Relaxed structures from a DFT study of these cases:
- the reaction Zr* + F* + HCOOH(g) → Zr(HCOO)* + HF(g) at a top Zr atom (originally bonded to 6 F) on β-ZrF4(-111)
- the reaction Zr(HCOO)* + 3 F* → Zr vacancy + ZrF3(HCOO)(g) at a top Zr atom (originally bonded to 6 F) on β-ZrF4(-111)
- the reaction Zr* + 4 F* → Zr vacancy + ZrF4(g) at a top Zr atom (originally bonded to 6 F) on β-ZrF4(-111)
- the reaction Zr* + 4 F* + HCOOH(g) → Zr vacancy + ZrF3(HCOO)(g) + HF(g) at a top Zr atom (originally bonded to 6 F) on β-ZrF4(-111)
- the etch reaction ZrF4(s) + HCOOH(g) → ZrF3(HCOO)(g) + HF(g) of bulk ZrF4 (C2/c)
- a top Zr atom (originally bonded to 6 F) carrying 1 HCOO (the surface has 1 F fewer) on β-ZrF4(-111)

They can include metastable forms and reference structures, such as a clean host or a free molecule. Learned potentials proposed many of the starting structures, and made any amorphous part.

A slab (CF107HO2Zr27), relaxed in r2SCAN+rVV10 with the first 40 atoms held:
138
Lattice="12.5928 0 0 -5.6259 14.2797 0 0 0 30" pbc="T T F"
F 6.562 5.092 6
F 6.148 13.282 6.018
F -0.37 8.184 6.238
F 1.135 10.67 6.421
F 6.27 8.835 6.526
F -0.159 4.394 6.559
F 0.443 13.901 6.705
F 3.51 0.959 6.776
F 0.489 1.557 6.794
F 4.364 11.042 6.801
F -3.847 11.376 6.829
F 8.179 2.036 6.931
F 2.119 6.652 6.933
F -2.265 6.295 7.135
F 5.268 2.695 7.272
Zr 12.093 0.12 7.498
Zr 0.02 9.569 7.461
F -1.667 10.677 7.642
F 10.385 1.208 7.726
Zr 5.885 4.556 7.659
F 4.163 5.598 7.713
Zr 5.387 9.849 7.846
Zr 4.942 0.502 7.925
Zr -1.109 5.087 8.024
F 9.955 3.728 8.215
F 3.912 8.376 8.154
F -2.123 13.208 8.306
F -4.617 13.315 8.34
F 6.993 10.913 8.529
F 7.528 3.866 8.616
F 1.436 8.527 8.563
Zr -3.421 11.593 8.655
F 5.202 13.104 8.728
Zr 8.681 2.07 8.759
F 0.542 6.084 8.799
Zr 2.582 6.747 8.757
F -1.248 8.412 8.835
F 6.688 1.378 8.873
F 6.454 6.139 8.859
F 0.396 10.797 9.154
F 6.291 8.596 9.322
F 8.804 0.086 9.446
F -0.311 3.628 9.403
F -3.41 9.604 9.393
F -0.147 0.989 9.473
F 4.001 1.589 9.541
F 4.387 10.83 9.529
F 0.047 13.413 9.465
F 5.024 3.999 9.564
F 2.646 4.785 9.651
F -1.965 6.067 9.756
F 4.334 6.821 10.074
F 8.297 7.256 10.114
F 10.35 2.133 10.198
F -1.773 11.539 10.17
F 2.139 12.14 10.185
Zr -2.422 7.986 10.413
Zr 4.064 12.688 10.374
F 1.697 2.566 10.486
F -4.275 12.05 10.619
Zr 6.255 7.148 10.71
F 7.934 2.635 10.793
Zr 3.628 3.187 10.763
F 1.864 7.255 10.811
Zr 0.121 11.911 10.835
Zr -0.337 2.313 11.002
F -0.495 7.847 11.149
F 5.948 12.733 11.107
F 6.823 5.177 11.215
F 0.766 9.924 11.435
F 5.593 2.825 11.629
F 5.627 8.999 11.575
F -0.815 4.256 11.755
F -2.536 9.363 11.821
F -0.506 13.778 11.839
F 0.229 0.454 11.866
F 3.728 14.089 11.875
F 4 11.326 11.992
F 9.25 4.275 12.112
F 3.555 4.68 12.092
F -2.558 6.697 12.132
F 3.474 1.719 12.173
F 3.102 8.941 12.196
F -3.134 13.65 12.328
F 5.086 6.688 12.418
F 7.478 7.446 12.387
Zr 7.286 3.629 12.473
Zr 1.052 8.17 12.494
F -1.019 11.423 12.529
F 1.422 12.104 12.488
Zr 7.539 12.76 12.506
F 10.849 1.96 12.566
F 0.849 2.672 12.801
F 6.291 11.129 13.108
F -3.77 11.198 13.092
F -0.141 6.516 13.219
Zr -1.792 5.142 13.342
Zr 4.72 9.719 13.252
F 8.138 2.001 13.386
F 2.321 6.699 13.38
Zr 4.108 0.068 13.52
F 5.572 4.249 13.634
F -0.741 8.9 13.553
F 5.508 13.504 13.583
F 7.807 5.221 13.789
Zr 9.848 0.698 13.86
F 1.57 9.656 13.944
Zr 4.084 5.757 14.023
Zr -2.114 10.407 14.011
F 5.225 1.507 14.118
F 9.108 8.778 14.099
F 6.447 8.898 14.221
F 2.868 13.419 14.222
F 2.854 3.966 14.304
F 4.104 8.138 14.33
F -4.758 13.308 14.316
F 10.017 3.741 14.428
F -0.167 4.304 14.415
F 0.251 13.363 14.368
F 2.608 1.223 14.525
Zr 7.793 7.252 14.491
F 3.637 10.923 14.496
F -2.14 12.661 14.469
F 9.803 6.403 14.645
Zr 1.575 11.755 14.554
O 11.86 1.436 14.834
F 5.918 6.432 14.85
Zr 1.233 2.791 14.868
F -0.263 10.959 14.971
F 9.44 1.013 15.682
F 3.581 5.899 15.823
F -2.628 10.407 15.82
C -0.297 0.853 15.897
F 7.901 7.495 16.345
H 11.72 0.049 16.362
O 0.779 1.243 16.384
F 1.91 11.938 16.393
F 1.368 3.797 16.451

A slab (CF107HO2Zr27), relaxed in r2SCAN+rVV10 with the first 40 atoms held:
138
Lattice="12.5928 0 0 -5.6259 14.2797 0 0 0 30" pbc="T T F"
F 6.562 5.092 6
F 6.148 13.282 6.018
F -0.37 8.184 6.238
F 1.135 10.67 6.421
F 6.27 8.835 6.526
F -0.159 4.394 6.559
F 0.443 13.901 6.705
F 3.51 0.959 6.776
F 0.489 1.557 6.794
F 4.364 11.042 6.801
F -3.847 11.376 6.829
F 8.179 2.036 6.931
F 2.119 6.652 6.933
F -2.265 6.295 7.135
F 5.268 2.695 7.272
Zr 12.093 0.12 7.498
Zr 0.02 9.569 7.461
F -1.667 10.677 7.642
F 10.385 1.208 7.726
Zr 5.885 4.556 7.659
F 4.163 5.598 7.713
Zr 5.387 9.849 7.846
Zr 4.942 0.502 7.925
Zr -1.109 5.087 8.024
F 9.955 3.728 8.215
F 3.912 8.376 8.154
F -2.123 13.208 8.306
F -4.617 13.315 8.34
F 6.993 10.913 8.529
F 7.528 3.866 8.616
F 1.436 8.527 8.563
Zr -3.421 11.593 8.655
F 5.202 13.104 8.728
Zr 8.681 2.07 8.759
F 0.542 6.084 8.799
Zr 2.582 6.747 8.757
F -1.248 8.412 8.835
F 6.688 1.378 8.873
F 6.454 6.139 8.859
F 0.396 10.797 9.154
F 6.29 8.597 9.329
F -0.154 1.028 9.434
F -0.34 3.646 9.438
F -3.406 9.601 9.391
F 8.814 0.094 9.468
F 4.366 10.825 9.522
F 0.047 13.416 9.473
F 4.002 1.579 9.562
F 5.023 3.995 9.575
F 2.659 4.798 9.681
F -1.964 6.066 9.76
F 4.336 6.822 10.071
F 8.301 7.261 10.117
F 10.339 2.117 10.243
F -1.755 11.54 10.177
F 2.14 12.138 10.2
Zr -2.418 7.988 10.409
Zr 4.076 12.682 10.383
F 1.695 2.588 10.493
F -4.242 12.047 10.605
Zr 6.258 7.138 10.709
F 7.941 2.696 10.754
Zr 3.631 3.179 10.781
F 1.873 7.264 10.81
Zr 0.133 11.916 10.842
Zr -0.353 2.289 11.007
F 5.985 12.654 11.024
F 6.849 5.18 11.213
F -0.489 7.828 11.156
F 0.758 9.926 11.442
F 5.609 8.976 11.582
F 0.32 0.438 11.746
F 5.595 2.822 11.652
F -0.774 4.231 11.819
F -2.512 9.37 11.809
F -0.466 13.793 11.859
F 3.682 14.023 11.916
F 4.021 11.314 11.998
F -2.562 6.702 12.132
F 3.468 1.724 12.219
F 9.298 4.25 12.175
F 3.507 4.622 12.172
F 3.089 8.957 12.212
F -3.107 13.639 12.336
F 5.081 6.648 12.406
F 7.467 7.443 12.394
Zr 7.309 3.622 12.481
Zr 1.066 8.176 12.491
F -1.009 11.447 12.547
F 1.444 12.082 12.52
Zr 7.54 12.763 12.489
F 10.883 1.88 12.649
F 0.838 2.607 12.787
F 6.301 11.111 13.106
F -3.758 11.191 13.057
F 8.088 1.945 13.255
F -0.117 6.529 13.251
Zr 4.737 9.726 13.258
F 5.672 13.558 13.3
Zr -1.752 5.191 13.352
F 2.331 6.695 13.378
Zr 4.114 0.033 13.533
F -0.746 8.903 13.544
F 5.575 4.255 13.653
F 7.826 5.221 13.805
Zr 9.861 0.593 13.936
Zr 4.103 5.778 14.044
F 1.557 9.626 13.978
Zr -2.126 10.402 14.001
F 9.091 8.793 14.066
F 5.116 1.494 14.248
F 6.449 8.898 14.235
F 4.121 8.116 14.312
F -4.722 13.232 14.32
F 2.882 13.399 14.348
F 0.261 13.347 14.38
F 10.139 3.878 14.53
F 2.834 4.005 14.458
F -0.022 4.336 14.497
Zr 7.806 7.254 14.494
F 3.62 10.904 14.497
F -2.139 12.649 14.499
F 2.519 1.14 14.571
F 9.822 6.465 14.64
Zr 1.556 11.712 14.583
Zr 1.248 2.754 14.809
F 5.932 6.434 14.863
O -0.406 1.404 15.025
F -0.281 10.939 14.992
F 9.28 1.606 15.423
O 5.315 14.022 15.726
C 11.956 0.431 15.85
F 3.588 5.963 15.844
F -2.655 10.393 15.807
F 7.914 7.51 16.347
F 1.884 11.867 16.424
H 0.075 0.241 16.658
F 1.346 2.814 16.695

A slab (CF107HO2Zr27), relaxed in r2SCAN+rVV10 with the first 40 atoms held:
138
Lattice="12.5928 0 0 -5.6259 14.2797 0 0 0 30" pbc="T T F"
F 6.562 5.092 6
F 6.148 13.282 6.018
F -0.37 8.184 6.238
F 1.135 10.67 6.421
F 6.27 8.835 6.526
F -0.159 4.394 6.559
F 0.443 13.901 6.705
F 3.51 0.959 6.776
F 0.489 1.557 6.794
F 4.364 11.042 6.801
F -3.847 11.376 6.829
F 8.179 2.036 6.931
F 2.119 6.652 6.933
F -2.265 6.295 7.135
F 5.268 2.695 7.272
Zr 12.093 0.12 7.498
Zr 0.02 9.569 7.461
F -1.667 10.677 7.642
F 10.385 1.208 7.726
Zr 5.885 4.556 7.659
F 4.163 5.598 7.713
Zr 5.387 9.849 7.846
Zr 4.942 0.502 7.925
Zr -1.109 5.087 8.024
F 9.955 3.728 8.215
F 3.912 8.376 8.154
F -2.123 13.208 8.306
F -4.617 13.315 8.34
F 6.993 10.913 8.529
F 7.528 3.866 8.616
F 1.436 8.527 8.563
Zr -3.421 11.593 8.655
F 5.202 13.104 8.728
Zr 8.681 2.07 8.759
F 0.542 6.084 8.799
Zr 2.582 6.747 8.757
F -1.248 8.412 8.835
F 6.688 1.378 8.873
F 6.454 6.139 8.859
F 0.396 10.797 9.154
F 6.259 8.589 9.342
F -3.407 9.607 9.404
F 0.056 13.403 9.443
F 8.81 0.099 9.458
F -0.182 0.989 9.482
F -0.322 3.672 9.46
F 4.394 10.836 9.528
F 4.001 1.536 9.572
F 4.996 3.967 9.553
F 2.644 4.776 9.658
F -1.969 6.086 9.758
F 4.327 6.803 10.085
F 10.339 2.149 10.208
F 8.281 7.278 10.171
F -1.766 11.544 10.171
F 2.143 12.15 10.173
F 1.695 2.521 10.433
Zr -2.414 8.001 10.416
Zr 4.069 12.695 10.371
F -4.285 12.04 10.608
Zr 6.229 7.138 10.738
F 7.957 2.676 10.82
Zr 3.612 3.145 10.766
F 1.881 7.25 10.778
Zr 0.139 11.913 10.829
Zr -0.348 2.319 11.013
F -0.468 7.993 11.094
F 5.942 12.807 11.124
F 6.735 5.157 11.234
F 0.867 9.976 11.42
F 5.57 2.797 11.617
F 5.663 8.974 11.622
F -0.46 13.771 11.811
F 0.324 0.481 11.879
F -0.923 4.204 11.858
F -2.553 9.364 11.857
F 3.675 14.047 11.902
F 3.994 11.341 11.965
F 3.423 4.624 12.127
F -2.467 6.764 12.142
F 3.147 8.931 12.142
F 3.429 1.708 12.23
F 9.154 4.397 12.29
F -3.073 13.594 12.301
F 7.438 7.337 12.432
Zr 1.114 8.204 12.44
Zr 7.265 3.634 12.509
F 4.999 6.666 12.472
F -0.991 11.379 12.518
F 1.437 12.147 12.506
Zr 7.563 12.761 12.507
F 10.871 1.863 12.573
F 0.892 2.763 12.735
F 0.039 6.433 12.905
F -3.774 11.17 13.089
F 6.291 11.167 13.104
Zr 4.699 9.771 13.259
F 8.164 2.028 13.44
Zr -1.686 5.314 13.436
F 2.387 6.771 13.395
F -0.7 8.811 13.541
Zr -1.473 14.247 13.509
F 5.465 4.151 13.635
F 5.556 13.557 13.604
Zr 9.831 0.667 13.87
F 7.568 5.143 13.938
F 1.618 9.673 13.907
Zr 4.009 5.61 14.016
Zr -2.125 10.325 13.982
F 5.22 1.45 14.097
F 9.03 8.74 14.122
F 6.409 8.909 14.212
F -4.703 13.304 14.295
F 2.81 13.513 14.319
F 2.947 3.783 14.407
F 10.357 3.764 14.436
F 0.235 13.331 14.399
Zr 7.635 7.234 14.54
F 4.014 8.431 14.474
F 3.632 11.076 14.453
F -2.123 12.56 14.451
F 9.513 6.357 14.556
Zr 1.573 11.732 14.564
F 2.666 0.969 14.65
O 0.29 4.395 14.656
F -0.374 1.507 14.765
Zr 1.302 2.498 14.771
F 5.706 6.439 14.903
F -0.248 10.893 14.934
O -0.777 6.137 15.36
C 0.12 5.307 15.55
F 9.728 1.133 15.682
F 3.301 5.903 15.749
F -2.58 10.309 15.804
H 0.764 5.327 16.434
F 7.747 7.465 16.398
F 1.871 11.902 16.409
F 1.404 2.829 16.631

A slab (CF107HO2Zr27), relaxed in r2SCAN+rVV10 with the first 40 atoms held:
138
Lattice="12.5928 0 0 -5.6259 14.2797 0 0 0 30" pbc="T T F"
F 6.562 5.092 6
F 6.148 13.282 6.018
F -0.37 8.184 6.238
F 1.135 10.67 6.421
F 6.27 8.835 6.526
F -0.159 4.394 6.559
F 0.443 13.901 6.705
F 3.51 0.959 6.776
F 0.489 1.557 6.794
F 4.364 11.042 6.801
F -3.847 11.376 6.829
F 8.179 2.036 6.931
F 2.119 6.652 6.933
F -2.265 6.295 7.135
F 5.268 2.695 7.272
Zr 12.093 0.12 7.498
Zr 0.02 9.569 7.461
F -1.667 10.677 7.642
F 10.385 1.208 7.726
Zr 5.885 4.556 7.659
F 4.163 5.598 7.713
Zr 5.387 9.849 7.846
Zr 4.942 0.502 7.925
Zr -1.109 5.087 8.024
F 9.955 3.728 8.215
F 3.912 8.376 8.154
F -2.123 13.208 8.306
F -4.617 13.315 8.34
F 6.993 10.913 8.529
F 7.528 3.866 8.616
F 1.436 8.527 8.563
Zr -3.421 11.593 8.655
F 5.202 13.104 8.728
Zr 8.681 2.07 8.759
F 0.542 6.084 8.799
Zr 2.582 6.747 8.757
F -1.248 8.412 8.835
F 6.688 1.378 8.873
F 6.454 6.139 8.859
F 0.396 10.797 9.154
F 6.282 8.599 9.329
F -0.307 3.616 9.389
F -3.409 9.601 9.388
F 8.81 0.092 9.454
F -0.169 0.97 9.477
F 4.022 1.593 9.537
F 4.386 10.83 9.527
F 0.048 13.413 9.463
F 5.019 4.003 9.571
F 2.644 4.796 9.669
F -1.966 6.068 9.753
F 4.332 6.821 10.072
F 8.289 7.263 10.124
F 10.35 2.133 10.229
F -1.771 11.545 10.177
F 2.137 12.144 10.181
F 1.71 2.535 10.409
Zr -2.422 7.988 10.409
Zr 4.065 12.683 10.368
F -4.301 12.026 10.598
Zr 6.248 7.148 10.713
F 7.929 2.639 10.802
Zr 3.618 3.184 10.763
F 1.87 7.262 10.812
Zr 0.126 11.917 10.837
Zr -0.316 2.307 10.994
F -0.489 7.871 11.133
F 5.931 12.798 11.126
F 6.817 5.178 11.214
F 0.783 9.94 11.436
F 5.587 2.832 11.647
F 5.628 8.994 11.588
F -0.844 4.24 11.73
F -2.529 9.367 11.814
F -0.484 13.779 11.843
F 0.304 0.475 11.865
F 3.674 14.059 11.892
F 4.008 11.326 11.978
F 3.482 1.688 12.134
F 9.24 4.277 12.132
F 3.514 4.633 12.143
F -2.554 6.703 12.122
F 3.105 8.952 12.205
F -3.103 13.588 12.274
F 5.062 6.669 12.415
F 7.462 7.423 12.398
Zr 7.276 3.643 12.479
Zr 1.054 8.182 12.487
F -1 11.423 12.537
F 1.443 12.113 12.5
Zr 7.554 12.767 12.505
F 10.909 1.918 12.619
F 0.933 2.735 12.721
F -3.78 11.166 13.057
F 6.269 11.159 13.111
F -0.136 6.548 13.189
Zr -1.769 5.152 13.333
Zr 4.724 9.734 13.26
F 8.12 2.008 13.407
F 2.322 6.718 13.393
Zr 4.08 0.044 13.51
F -0.743 8.912 13.546
F 5.568 13.609 13.596
F 5.554 4.258 13.651
Zr 9.803 0.679 13.839
F 7.796 5.209 13.814
Zr 4.073 5.775 14.047
F 1.562 9.656 13.956
Zr -2.129 10.404 14
F 9.104 8.768 14.08
F 5.126 1.502 14.178
F 6.454 8.911 14.219
F -0.1 4.363 14.322
F 4.108 8.154 14.34
F -4.725 13.232 14.311
F 2.839 13.461 14.29
F 2.478 1.124 14.37
F 10.074 3.752 14.431
F 2.8 4.058 14.424
F 0.233 13.357 14.373
Zr 7.796 7.25 14.496
F 3.619 10.948 14.476
F -2.153 12.627 14.458
F 9.801 6.403 14.634
Zr 1.545 11.744 14.562
Zr 1.199 2.751 14.809
F -0.351 1.603 14.899
F 5.917 6.447 14.852
F -0.277 10.949 14.991
F 9.693 1.105 15.659
F -2.64 10.376 15.811
F 3.607 5.955 15.864
F 7.907 7.493 16.351
F 1.904 11.918 16.397
O 2.195 2.188 16.694
O 0.789 3.845 16.659
C 1.598 3.118 17.308
H 1.774 3.293 18.375
